Relaxed crystal structures

Sc6FeSb2 (P-62m), relaxed in PBE:
{"group": "P-62m", "cell": {"a": 7.649, "c": 3.899}, "sites": [["Sc", "3f", 0.3885, 0, 0], ["Sc", "3g", 0.7682, 0, 0.5], ["Fe", "1a", 0, 0, 0], ["Sb", "2d", "1/3", "2/3", 0.5]]}

FeSc2S4 (Fd-3m), relaxed in PBE:
{"group": "Fd-3m", "origin": 2, "cell": {"a": 10.49}, "sites": [["Fe", "8a", 0.125, 0.125, 0.125], ["Sc", "16d", 0.5, 0.5, 0.5], ["S", "32e", 0.2535, 0.2535, 0.2535]]}

FeSb2O6 (P42/mnm), relaxed in PBE:
{"group": "P4_2/mnm", "cell": {"a": 4.758, "c": 9.533}, "sites": [["Fe", "2a", 0, 0, 0], ["Sb", "4e", 0, 0, 0.3325], ["O", "4f", 0.3079, 0.3079, 0], ["O", "8j", 0.305, 0.305, 0.3317]]}

Fe2ScO4 (Imma), relaxed in PBE:
{"group": "Imma", "cell": {"a": 5.897, "b": 6.276, "c": 8.517}, "sites": [["Fe", "4e", 0, 0.25, 0.1328], ["Sc", "4b", 0, 0, 0.5], ["Fe", "4d", 0.25, 0.25, 0.75], ["O", "8h", 0, 0.9925, 0.2514], ["O", "8i", 0.2601, 0.25, 0.989]]}

FeScSbO6 (P42nm), relaxed in PBE:
{"group": "P4_2nm", "cell": {"a": 4.655, "c": 9.251}, "sites": [["Sc", "2a", 0, 0, 0], ["Fe", "2a", 0, 0, 0.3316], ["Sb", "2a", 0, 0, 0.6643], ["O", "4c", 0.3165, 0.3165, 0.9868], ["O", "4c", 0.2892, 0.2892, 0.3254], ["O", "4c", 0.3057, 0.3057, 0.6733]]}

FeScSbO6 (P312), relaxed in PBE:
{"group": "P312", "cell": {"a": 5.041, "c": 4.598}, "sites": [["Sc", "1a", 0, 0, 0], ["Fe", "1d", "1/3", "2/3", 0.5], ["Sb", "1f", "2/3", "1/3", 0.5], ["O", "6l", 0.3415, 0.9829, 0.2699]]}

Fe2ScO6 (P-31m), relaxed in PBE:
{"group": "P-31m", "cell": {"a": 4.828, "c": 4.563}, "sites": [["Sc", "1a", 0, 0, 0], ["Fe", "2d", "1/3", "2/3", 0.5], ["O", "6k", 0.3572, 0, 0.2775]]}

FeScSbO6 (P-31c), relaxed in PBE:
{"group": "P-31c", "cell": {"a": 5.047, "c": 9.164}, "sites": [["Sc", "2b", 0, 0, 0], ["Fe", "2c", "1/3", "2/3", 0.25], ["Sb", "2d", "2/3", "1/3", 0.25], ["O", "12i", 0.3411, 0.9818, 0.1348]]}
